Relaxed structures: Rb3Cl2Br

In Rb3Cl2Br, every Rb atom was replaced by K or Cs. Each began in the structure of Rb3Cl2Br, and the atoms and the lattice relaxed within its symmetry.

K3Cl2Br (P-6m2), relaxed in PBE (VASP):
{"group": "P-6m2", "cell": {"a": 4.46, "c": 11.946}, "sites": [["Br", "1a", 0, 0, 0], ["Cl", "2h", "1/3", "2/3", 0.3348], ["K", "1f", "2/3", "1/3", 0.5], ["K", "2i", "2/3", "1/3", 0.174]]}

K3Cl2Br (P-6m2), held on the lattice of Rb3Cl2Br, relaxed in PBE (VASP):
{"group": "P-6m2", "cell": {"a": 4.668, "c": 12.516}, "sites": [["Br", "1a", 0, 0, 0], ["Cl", "2h", "1/3", "2/3", 0.3342], ["K", "1f", "2/3", "1/3", 0.5], ["K", "2i", "2/3", "1/3", 0.1729]]}
